Relaxed structures from a DFT study of an O vacancy near the interface of amorphous HfO2 on amorphous InGa3Zn2O8

They can include metastable forms and reference structures, such as a clean host or a free molecule. Learned potentials proposed many of the starting structures, and made any amorphous part.

A periodic cell (Ga30Hf40In10O159Zn20), relaxed in r2SCAN:
259
Lattice="11 0 0 0 11 0 0 0 25.96" pbc="T T T"
O 6.299 8.348 0.005
Ga 0.844 4.828 0.209
O 0.544 1.279 0.437
Ga 1.828 9.326 0.55
O 4.433 5.81 0.604
O 4.296 10.996 0.641
O 0.614 7.961 0.738
Zn 4.66 1.935 0.874
O 3.494 8.49 0.883
O 10.229 5.843 0.991
In 9.685 2.42 1.146
O 7.637 9.989 1.261
In 9.732 9.907 1.646
O 1.826 5.444 1.701
Zn 7.203 0.902 1.758
O 7.18 5.853 1.815
Zn 7.113 7.957 1.789
O 0.987 10.266 1.993
O 3.054 2.005 2.133
Ga 4.572 9.758 2.052
Ga 1.305 1.271 2.204
O 5.96 2.392 2.252
Ga 0.548 6.783 2.257
O 0.495 3.004 2.446
In 3.569 6.682 2.35
O 9.147 7.972 2.374
O 8.702 3.698 2.525
O 9.351 0.796 2.566
Ga 8.936 5.583 2.556
Zn 2.68 3.82 2.677
Zn 6.136 4.252 2.734
O 5.249 8.046 2.85
O 5.862 10.933 2.998
O 1.834 7.827 3.084
O 4.304 4.864 3.38
Zn 4.329 1.203 3.518
O 10.64 5.796 3.545
O 3.475 10.253 3.458
Ga 1.79 9.617 3.679
Ga 0.238 4.097 3.932
O 1.097 0.638 4.094
Zn 8.339 2.738 4.161
O 8.26 6.174 4.293
In 9.059 8.114 4.538
Ga 6.775 10.641 4.521
In 10.065 0 4.585
O 1.96 4.195 4.58
Ga 5.412 7.862 4.705
O 6.691 3.669 4.814
O 7.045 8.87 4.801
O 3.48 6.87 4.895
O 8.12 0.933 5.044
O 10.087 3.197 5.055
Ga 3.523 5.027 5.149
O 3.782 1.975 5.166
Ga 7.287 5.256 5.507
O 1.577 9.203 5.506
O 5.896 6.41 5.7
In 1.971 1.288 5.923
O 5.899 0.262 6.007
Zn 5.188 2.907 6.047
Ga 2.76 7.978 6.146
O 4.559 8.678 6.353
O 9.8 7.86 6.498
O 10.906 0.274 6.621
Ga 10.459 3.395 6.831
O 4.157 4.483 6.809
Zn 0.112 9.227 6.815
Ga 7.487 1.044 6.855
Ga 4.751 10.37 7.106
O 1.115 2.682 7.234
O 7.963 5.171 7.235
O 3.027 10.998 7.335
O 10.537 5.112 7.432
Zn 5.694 7.228 7.394
O 6.375 2.371 7.51
O 9.143 2.283 7.61
Ga 9.152 6.588 7.647
O 2.009 7.465 7.74
O 8.37 10.709 7.821
Ga 9.987 0.598 8.239
O 7.425 7.622 8.244
Zn 0.931 5.892 8.367
O 5.815 10.426 8.595
In 7.74 3.608 8.67
Ga 4.251 4.653 8.737
O 0.423 9.806 8.72
O 4.562 6.647 8.852
Ga 7.467 9.396 8.877
Ga 2.229 10.35 8.88
Zn 1.784 2.662 8.974
Zn 5.47 1.574 9.145
O 3.791 2.867 9.126
O 10.216 6.919 9.26
Ga 2.884 7.397 9.464
O 6.04 4.615 9.567
O 2.405 5.474 9.611
O 3.498 9.19 9.552
O 1.959 0.792 9.938
O 7.196 2.031 10.049
O 9.933 0.991 10.066
Ga 10.739 8.688 10.073
In 6.329 6.635 10.184
O 8.957 9.32 10.163
O 8.874 4.161 10.449
O 6.43 8.831 10.478
O 1.383 7.841 10.623
O 1.152 3.147 10.724
Ga 9.558 5.874 10.707
Ga 4.886 9.909 10.672
O 4.847 0.73 10.754
Ga 8.313 0.917 11.011
Zn 0.531 0.448 11.154
In 3.312 2.005 11.196
O 8.137 6.847 11.205
Ga 1.86 4.801 11.412
Zn 7.215 3.459 11.529
O 3.555 4.022 11.691
O 10.993 5.317 11.686
Ga 7.951 8.798 11.705
O 5.063 6.699 11.848
O 0.113 9.609 11.87
In 10.275 3.138 12.007
O 7.677 10.676 12.212
O 4.536 9.395 12.385
O 8.339 2.1 12.489
Ga 4.737 5.077 12.523
Ga 1.161 8.037 12.51
O 10.968 1.29 12.813
O 2.123 6.316 12.834
O 2.783 0.925 12.898
O 6.246 4.141 12.954
Zn 5.686 8.062 13.19
O 1.286 3.709 13.316
O 10.594 7.402 13.389
O 7.591 8.239 13.395
Zn 10.37 10.413 13.469
Zn 3.465 10.227 13.634
O 9.711 4.195 13.8
Hf 0.255 5.515 13.868
Hf 7.404 0.803 14.083
Hf 1.551 1.929 14.1
O 2.119 8.624 14.064
O 4.311 5.25 14.37
Zn 8.921 7.439 14.543
O 5.716 2.027 14.683
Hf 3.18 6.922 14.72
O 8.923 10.682 14.731
Hf 5.755 4.021 15.028
O 4.913 7.953 14.964
O 0.538 10.818 15.049
O 8.449 2.139 15.334
O 6.121 10.621 15.269
O 1.659 5.663 15.372
O 3.013 2.439 15.485
O 3.305 10.585 15.525
O 7.338 5.072 15.574
O 10.068 5.962 15.601
O 0.367 2.221 15.742
Hf 9.138 4.087 15.803
Hf 9.929 0.859 16.11
Hf 4.593 1.007 16.107
O 7.939 7.89 16.157
Hf 1.564 9.474 16.152
Hf 6.158 8.869 16.428
O 2.691 7.682 16.601
O 10.984 8.126 16.689
O 5.404 3.933 17.004
Hf 1.813 3.009 17.139
O 10.946 4.135 17.055
Hf 0.674 6.225 17.078
O 5.46 7.185 17.538
O 10.111 10.397 17.504
O 5.933 1.209 17.609
O 8.429 4.276 17.707
Hf 9.124 8.507 17.737
Hf 6.841 5.635 17.791
O 9.497 1.84 17.889
O 3.48 1.894 17.881
O 4.936 9.708 17.936
O 7.482 9.711 17.898
O 2.14 10.127 17.882
O 2.174 4.836 18.011
Hf 3.675 8.083 18.434
O 1.024 1.814 18.55
O 8.222 6.855 18.674
Hf 5.263 2.854 18.796
Hf 10.04 3.652 18.899
O 10.732 5.773 18.894
O 1.636 7.522 18.967
Hf 6.381 10.945 19.217
Hf 10.042 0.426 19.265
Hf 2.646 0.528 19.317
O 6.044 4.786 19.395
O 10.117 8.445 19.535
O 3.819 6.474 19.679
O 6.899 2.104 19.795
Hf 1.76 5.63 19.912
O 4.602 0.942 19.984
O 3.223 9.427 20.086
O 8.332 10.81 20.123
O 0.757 10.795 20.161
O 0.695 3.92 20.335
O 8.829 4.529 20.255
O 4.167 3.452 20.423
Hf 9.441 6.5 20.437
O 9.834 2.091 20.482
Hf 0.953 8.78 20.498
O 6.114 9.75 20.938
O 2.325 1.634 21.135
Hf 4.721 5.332 21.182
O 0.385 6.798 21.247
Hf 7.609 3.246 21.293
O 8.036 7.678 21.313
Hf 0.527 2.326 21.563
O 2.627 5.586 21.731
Hf 8.072 9.617 21.801
Hf 4.337 9.054 21.857
O 10.241 9.492 21.902
Hf 4.181 2.032 21.998
O 6.627 4.898 21.96
O 5.271 7.185 22.025
O 2.246 8.441 22.146
O 6.204 2.149 22.497
O 9.131 5.705 22.475
O 4.185 10.983 22.506
O 4.216 3.986 22.895
O 8.671 2.826 22.976
Hf 7.233 6.648 22.957
Hf 1.589 6.755 23.059
O 0.402 0.931 23.244
O 0.437 3.472 23.18
O 7.194 8.677 23.495
O 8.644 10.749 23.491
Hf 10.633 10.142 23.714
Hf 9.599 4.401 23.934
O 0.257 8.181 23.926
O 3.115 1.718 24.031
O 4.247 8.954 23.986
O 3.088 6.377 24.332
Hf 7.081 2.205 24.409
O 5.803 5.947 24.446
O 0.294 5.776 24.543
Hf 3.89 10.874 24.547
O 6.046 0.312 24.653
Hf 1.216 2.151 24.71
Hf 4.102 4.504 24.793
O 8.466 6.489 24.76
O 1.887 10.303 24.97
O 7.976 3.926 25.108
Hf 7.443 9.956 25.131
Hf 4.638 7.46 25.296
O 5.393 3.014 25.358
Hf 10.168 7.338 25.393
O 2.299 3.802 25.483
O 9.588 9.401 25.492
O 10.637 3.483 25.577
O 8.173 1.295 25.924
Zn 7.097 5.448 25.909

A periodic cell (Ga30Hf40In10O159Zn20), relaxed in r2SCAN:
259
Lattice="11 0 0 0 11 0 0 0 25.96" pbc="T T T"
Ga 0.891 4.786 0.16
O 0.634 1.249 0.417
Ga 1.831 9.27 0.542
O 4.538 5.698 0.711
O 0.739 7.822 0.713
O 4.322 10.974 0.658
Zn 4.726 1.886 0.942
O 3.522 8.445 0.897
O 10.335 5.656 0.962
In 9.738 2.391 1.111
O 7.587 9.944 1.331
Zn 7.216 0.843 1.686
O 1.886 5.385 1.694
O 7.174 5.772 1.699
O 9.081 7.655 1.66
Zn 7.072 7.856 1.696
In 9.662 9.739 1.869
O 1.02 10.221 1.988
Ga 1.385 1.21 2.145
Zn 5.702 4.531 2.08
Ga 4.6 9.741 2.054
O 3.139 1.966 2.187
O 6.164 2.589 2.152
Ga 0.599 6.687 2.242
In 3.533 6.708 2.397
O 9.383 0.776 2.533
O 0.559 2.929 2.454
Ga 8.932 5.594 2.47
O 8.9 3.688 2.579
Zn 2.648 3.778 2.72
O 5.278 8.039 2.837
O 5.804 0.067 2.997
O 1.804 7.787 3.118
O 4.249 4.875 3.386
O 10.614 5.8 3.538
O 3.474 10.147 3.485
Zn 7.508 2.869 3.605
Zn 4.145 1.037 3.684
Ga 1.735 9.585 3.681
Ga 0.19 4.087 3.878
O 1.147 0.635 4.077
O 8.2 6.246 4.174
In 10.083 0.975 4.534
In 9.118 8.167 4.458
Ga 6.759 10.658 4.492
O 1.912 4.238 4.583
Ga 5.434 7.884 4.707
O 7.046 8.904 4.774
O 3.486 6.9 4.899
O 8.014 1.013 4.951
O 10.251 3.041 5.069
O 6.639 3.658 5.067
O 3.715 1.997 5.239
Ga 3.473 5.056 5.161
Ga 7.306 5.295 5.455
O 1.553 9.228 5.51
O 5.91 6.438 5.702
O 5.855 0.281 5.976
In 1.936 1.268 5.989
Zn 5.105 2.963 6.133
Ga 2.752 8.012 6.147
O 4.552 8.699 6.353
O 10.794 0.319 6.509
O 9.732 7.94 6.475
Zn 0.028 9.32 6.723
Ga 7.442 1.119 6.783
Ga 10.472 3.44 6.848
O 4.067 4.536 6.843
Ga 4.743 10.387 7.107
O 7.992 5.221 7.203
O 1.059 2.616 7.323
O 10.578 5.177 7.33
Zn 5.675 7.236 7.395
O 3.006 10.988 7.35
O 9.115 2.339 7.573
O 6.324 2.37 7.553
Ga 9.134 6.652 7.622
O 2.018 7.497 7.743
O 8.318 10.78 7.786
Ga 9.941 0.65 8.2
O 7.403 7.661 8.244
Zn 0.933 5.933 8.343
In 7.706 3.652 8.641
O 5.786 10.447 8.602
O 0.391 9.873 8.661
Ga 4.218 4.69 8.77
O 4.552 6.683 8.869
Ga 7.446 9.443 8.853
Ga 2.208 10.361 8.9
Zn 1.794 2.678 9.024
O 3.787 2.89 9.149
Zn 5.48 1.571 9.17
O 10.211 6.944 9.224
Ga 2.875 7.425 9.466
O 6.028 4.658 9.554
O 2.39 5.5 9.617
O 3.483 9.215 9.577
O 1.976 0.8 9.974
O 9.93 1.031 10.035
Ga 10.723 8.735 10.025
O 7.2 2.077 10.055
O 8.946 9.365 10.126
In 6.334 6.676 10.177
O 8.87 4.198 10.419
O 6.428 8.868 10.479
O 1.355 7.884 10.599
Ga 9.56 5.904 10.683
Ga 4.877 9.928 10.689
O 4.87 0.749 10.788
O 1.144 3.172 10.756
Ga 8.316 0.954 10.998
Zn 0.509 0.486 11.147
In 3.336 2.026 11.218
O 8.152 6.891 11.187
Ga 1.856 4.832 11.428
Zn 7.231 3.493 11.527
O 3.558 4.054 11.687
O 10.982 5.352 11.685
Ga 7.955 8.835 11.687
O 0.091 9.64 11.85
O 5.081 6.724 11.851
In 10.275 3.168 12.008
O 7.693 10.71 12.202
O 4.524 9.409 12.399
O 8.36 2.128 12.482
Ga 4.751 5.101 12.515
Ga 1.147 8.075 12.495
O 10.992 1.321 12.825
O 2.113 6.355 12.818
O 2.818 0.966 12.931
O 6.247 4.149 12.956
Zn 5.694 8.089 13.196
O 1.297 3.76 13.326
O 10.592 7.445 13.399
O 7.596 8.275 13.379
Zn 10.376 10.435 13.465
Zn 3.463 10.247 13.653
O 9.714 4.219 13.796
Hf 0.244 5.554 13.87
Hf 7.414 0.817 14.08
Hf 1.573 1.983 14.099
O 2.116 8.646 14.06
O 4.302 5.269 14.359
Zn 8.925 7.492 14.536
O 5.731 2.036 14.679
Hf 3.179 6.944 14.71
O 8.921 10.687 14.728
Hf 5.73 4.028 15.028
O 4.913 7.971 14.968
O 0.52 10.786 15.056
O 8.476 2.148 15.325
O 6.128 10.63 15.277
O 1.655 5.693 15.363
O 3.043 2.482 15.492
O 3.303 10.605 15.546
O 7.314 5.079 15.576
O 10.063 5.976 15.606
O 0.418 2.183 15.762
Hf 9.123 4.11 15.792
Hf 9.94 0.854 16.108
Hf 4.606 1.019 16.107
O 7.942 7.909 16.151
Hf 1.561 9.47 16.16
Hf 6.156 8.873 16.439
O 2.697 7.683 16.604
O 10.992 8.12 16.708
O 5.401 3.908 17.005
O 10.948 4.126 17.037
Hf 0.683 6.216 17.087
Hf 1.828 3.001 17.155
O 5.462 7.172 17.534
O 10.104 10.389 17.505
O 5.933 1.187 17.622
O 8.426 4.263 17.695
Hf 9.128 8.496 17.743
Hf 6.837 5.623 17.792
O 9.504 1.829 17.887
O 3.484 1.874 17.889
O 7.483 9.698 17.916
O 2.137 10.108 17.899
O 2.174 4.833 18.019
O 4.938 9.685 17.966
Hf 3.67 8.066 18.442
O 1.031 1.802 18.568
O 8.226 6.839 18.662
Hf 5.269 2.837 18.801
Hf 10.045 3.638 18.887
O 10.738 5.755 18.9
O 1.636 7.504 18.988
Hf 6.385 10.919 19.236
Hf 10.039 0.413 19.265
Hf 2.643 0.508 19.321
O 6.033 4.774 19.392
O 10.118 8.43 19.546
O 3.822 6.455 19.687
O 6.899 2.083 19.804
Hf 1.761 5.617 19.941
O 4.603 0.916 19.999
O 3.215 9.398 20.107
O 8.34 10.795 20.141
O 8.814 4.508 20.221
O 0.747 10.783 20.175
O 0.701 3.898 20.334
O 4.163 3.427 20.421
Hf 9.448 6.474 20.43
O 9.823 2.083 20.475
Hf 0.948 8.766 20.528
O 6.123 9.721 20.954
O 2.336 1.6 21.145
Hf 4.724 5.305 21.176
Hf 7.638 3.218 21.293
O 0.387 6.779 21.272
O 8.037 7.653 21.301
Hf 0.53 2.289 21.551
O 2.636 5.597 21.762
Hf 8.101 9.593 21.818
Hf 4.341 9.013 21.857
O 10.248 9.448 21.937
Hf 4.201 1.98 21.984
O 6.628 4.861 21.957
O 5.289 7.155 22.023
O 2.225 8.438 22.193
O 9.134 5.649 22.423
O 6.222 2.112 22.504
O 4.208 10.933 22.514
O 4.224 3.939 22.881
Hf 7.254 6.619 22.925
O 8.697 2.789 22.968
O 0.476 3.447 23.149
Hf 1.559 6.75 23.11
O 0.42 0.884 23.24
O 7.261 8.637 23.512
O 8.656 10.735 23.509
Hf 10.645 10.095 23.768
Hf 9.637 4.392 23.923
O 3.167 1.676 24.026
O 0.213 8.146 24.014
O 4.276 8.895 23.996
Hf 7.125 2.147 24.392
O 5.789 5.905 24.438
O 3.075 6.32 24.407
O 0.276 5.748 24.543
Hf 3.929 10.833 24.55
O 6.079 0.266 24.671
Hf 1.251 2.107 24.675
O 8.508 6.4 24.697
Hf 4.128 4.434 24.759
O 1.935 10.254 24.974
O 8.034 3.845 25.114
Hf 7.495 9.918 25.157
Hf 4.63 7.412 25.305
O 5.422 2.967 25.382
O 10.683 3.397 25.519
O 2.338 3.753 25.471
Hf 10.097 7.316 25.561
O 9.616 9.436 25.57
Zn 7.16 5.403 25.795
O 8.204 1.238 25.929
O 6.29 8.329 25.912

A periodic cell (Ga30Hf40In10O159Zn20, charge +2), relaxed in r2SCAN:
259
Lattice="11 0 0 0 11 0 0 0 25.96" pbc="T T T"
O 8.221 1.176 0.052
Ga 1.136 4.841 0.084
O 5.753 8.806 0.275
O 0.562 1.234 0.404
Ga 1.73 9.312 0.388
O 4.125 0.05 0.608
O 4.391 5.724 0.722
O 0.385 8.048 0.67
O 3.272 8.377 0.824
Zn 4.728 1.866 0.945
O 9.744 6.156 0.989
In 9.742 2.345 1.122
O 7.907 9.487 1.296
In 9.99 9.773 1.572
Zn 7.456 0.419 1.674
O 1.592 5.475 1.714
O 7.096 5.915 1.673
Zn 6.868 7.86 1.666
Ga 4.588 9.66 1.824
O 1.132 10.268 1.917
Zn 5.558 4.654 2.017
Ga 1.376 1.2 2.141
O 3.061 1.995 2.172
O 5.811 2.75 2.244
Ga 0.245 6.947 2.297
In 3.325 6.699 2.402
O 9.398 0.615 2.497
O 0.428 2.828 2.544
O 8.672 3.521 2.481
Ga 8.78 5.358 2.473
Zn 2.64 3.754 2.796
O 5.124 7.949 2.828
O 5.946 10.977 2.812
O 1.711 7.796 3.094
O 10.071 8.381 3.116
O 4.137 4.934 3.397
O 3.546 10.134 3.358
Zn 7.232 2.781 3.52
O 10.447 5.684 3.469
Zn 4.152 1.016 3.581
Ga 1.791 9.583 3.642
Ga 0.184 4.084 3.909
O 1.108 0.549 4.051
O 8.013 5.913 4.163
Ga 6.749 10.553 4.417
In 10.069 1.04 4.479
O 1.876 4.235 4.609
In 8.883 7.716 4.606
O 7.033 8.772 4.627
Ga 5.313 7.785 4.674
O 8.021 0.873 4.903
O 3.409 6.893 4.931
O 10.179 3.063 5.071
O 6.544 3.443 5.137
O 3.65 1.875 5.194
Ga 3.438 5.058 5.2
Ga 7.137 5.083 5.546
O 1.57 9.247 5.494
O 5.87 6.385 5.712
O 5.842 0.186 5.887
In 1.887 1.134 5.983
Zn 4.972 2.814 6.192
Ga 2.721 8.015 6.188
O 4.55 8.655 6.333
O 10.74 0.26 6.45
O 9.716 7.859 6.464
Ga 7.422 1.055 6.722
Zn 0.015 9.277 6.685
O 4.04 4.473 6.846
Ga 10.437 3.39 6.86
Ga 4.738 10.347 7.075
O 7.95 5.141 7.221
O 1.014 2.528 7.3
O 10.544 5.131 7.346
Zn 5.649 7.212 7.402
O 3.002 10.926 7.351
O 9.071 2.275 7.546
O 6.282 2.253 7.556
Ga 9.098 6.577 7.666
O 8.296 10.71 7.74
O 1.978 7.465 7.758
Ga 9.909 0.588 8.168
O 7.402 7.61 8.223
Zn 0.903 5.885 8.367
O 0.364 9.829 8.627
O 5.773 10.383 8.569
In 7.672 3.563 8.652
Ga 4.198 4.644 8.787
Ga 7.435 9.399 8.842
O 4.535 6.635 8.867
Ga 2.189 10.306 8.899
Zn 1.766 2.63 8.998
O 3.761 2.843 9.135
Zn 5.467 1.487 9.176
O 10.191 6.903 9.227
Ga 2.854 7.376 9.478
O 6.012 4.607 9.559
O 2.373 5.463 9.627
O 3.464 9.159 9.568
O 1.951 0.753 9.954
O 9.903 0.986 10.002
Ga 10.707 8.707 10.021
O 7.17 2.034 10.081
O 8.933 9.328 10.115
In 6.32 6.625 10.182
O 8.857 4.161 10.417
O 6.418 8.829 10.468
O 1.325 7.853 10.602
O 1.138 3.13 10.739
Ga 9.544 5.868 10.698
Ga 4.852 9.867 10.676
O 4.836 0.685 10.78
Ga 8.319 0.929 11.003
Zn 0.479 0.466 11.121
In 3.309 1.986 11.193
O 8.136 6.861 11.19
Ga 1.852 4.774 11.439
Zn 7.22 3.475 11.521
O 3.566 4.011 11.684
O 10.969 5.311 11.697
Ga 7.944 8.816 11.681
O 5.061 6.675 11.847
O 0.078 9.618 11.862
In 10.262 3.164 12.028
O 7.713 10.688 12.215
O 4.485 9.336 12.376
O 8.353 2.117 12.491
Ga 4.745 5.054 12.53
Ga 1.135 8.054 12.498
O 10.972 1.307 12.797
O 2.118 6.335 12.825
O 2.802 0.949 12.919
O 6.291 4.17 12.97
Zn 5.684 8.043 13.165
O 1.302 3.731 13.3
O 10.588 7.396 13.402
O 7.579 8.257 13.374
Zn 10.384 10.45 13.464
Zn 3.471 10.244 13.612
O 9.724 4.205 13.86
Hf 0.269 5.52 13.882
Hf 7.434 0.837 14.083
Hf 1.545 1.941 14.096
O 2.1 8.633 14.07
O 4.349 5.248 14.386
Zn 8.928 7.451 14.485
O 5.734 2.065 14.712
Hf 3.198 6.926 14.695
O 8.956 10.718 14.743
Hf 5.837 4.054 15.027
O 4.934 7.954 14.956
O 0.592 10.908 15.052
O 6.141 10.648 15.232
O 8.45 2.171 15.363
O 1.707 5.644 15.366
O 2.997 2.402 15.508
O 3.351 10.574 15.51
O 7.422 5.082 15.636
O 0.32 2.34 15.707
O 10.144 5.95 15.657
Hf 9.231 4.08 15.879
Hf 9.959 0.916 16.104
Hf 4.623 1.006 16.109
O 7.983 7.903 16.11
Hf 1.611 9.508 16.116
Hf 6.195 8.894 16.361
O 2.712 7.675 16.591
O 0.039 8.16 16.65
O 5.475 4.035 17.035
Hf 0.763 6.261 17.061
Hf 1.852 3.028 17.15
O 0.013 4.144 17.157
O 5.515 7.245 17.544
O 10.196 10.447 17.485
O 6.016 1.277 17.585
Hf 9.188 8.586 17.627
O 8.497 4.361 17.826
Hf 6.856 5.668 17.763
O 7.552 9.786 17.788
O 3.561 1.924 17.89
O 9.558 1.899 17.906
O 4.987 9.783 17.862
O 2.24 10.079 17.879
O 2.259 4.861 18.014
Hf 3.721 8.139 18.409
O 1.102 1.76 18.519
O 8.254 6.963 18.64
Hf 5.353 2.89 18.783
O 10.813 5.811 18.886
Hf 10.083 3.704 18.974
O 1.691 7.551 18.981
Hf 6.456 10.957 19.134
Hf 2.742 0.515 19.281
Hf 10.132 0.465 19.251
O 6.14 4.843 19.442
O 10.169 8.513 19.463
O 3.887 6.515 19.677
O 6.988 2.2 19.821
Hf 1.838 5.658 19.899
O 4.713 0.953 19.975
O 3.319 9.454 20.085
O 0.852 10.816 20.143
O 8.388 10.839 20.077
Hf 9.498 6.657 20.239
O 0.812 3.917 20.31
O 4.252 3.452 20.413
O 9.934 2.116 20.492
O 9.03 4.659 20.54
Hf 1.018 8.817 20.498
O 6.187 9.642 20.747
O 2.438 1.592 21.126
Hf 4.802 5.333 21.139
O 0.382 6.8 21.265
Hf 7.653 3.312 21.35
Hf 0.657 2.326 21.536
O 8.258 7.617 21.538
O 2.694 5.595 21.725
Hf 8.103 9.635 21.722
Hf 4.45 9.043 21.826
O 10.308 9.537 21.822
Hf 4.297 1.988 21.95
O 6.735 4.986 22.048
O 5.278 7.146 22.048
O 2.309 8.426 22.104
O 4.406 10.945 22.492
O 6.301 2.155 22.555
O 4.31 3.962 22.865
O 8.741 2.806 23.006
Hf 1.621 6.764 23.027
Hf 7.123 6.808 23.073
O 0.416 0.962 23.207
O 0.611 3.442 23.2
O 6.814 8.878 23.274
O 8.635 10.65 23.433
O 9.052 5.973 23.598
Hf 10.711 10.133 23.655
O 0.285 8.165 23.868
O 3.226 1.646 23.963
Hf 9.793 4.194 24.03
O 4.137 8.871 23.974
O 3.08 6.281 24.39
Hf 7.133 2.116 24.469
Hf 4.014 10.823 24.517
O 0.393 5.772 24.618
O 5.822 5.985 24.573
Hf 1.356 2.025 24.695
Hf 4.216 4.434 24.739
O 6.131 0.247 24.755
O 1.853 10.361 24.85
O 7.932 7.548 25.101
Hf 7.521 9.705 25.057
Hf 9.989 7.296 25.205
O 8.146 3.841 25.253
Hf 4.491 7.441 25.341
O 5.486 2.968 25.362
O 9.679 9.513 25.386
O 2.473 3.679 25.485
O 10.811 3.509 25.676
Zn 7.38 5.519 25.768
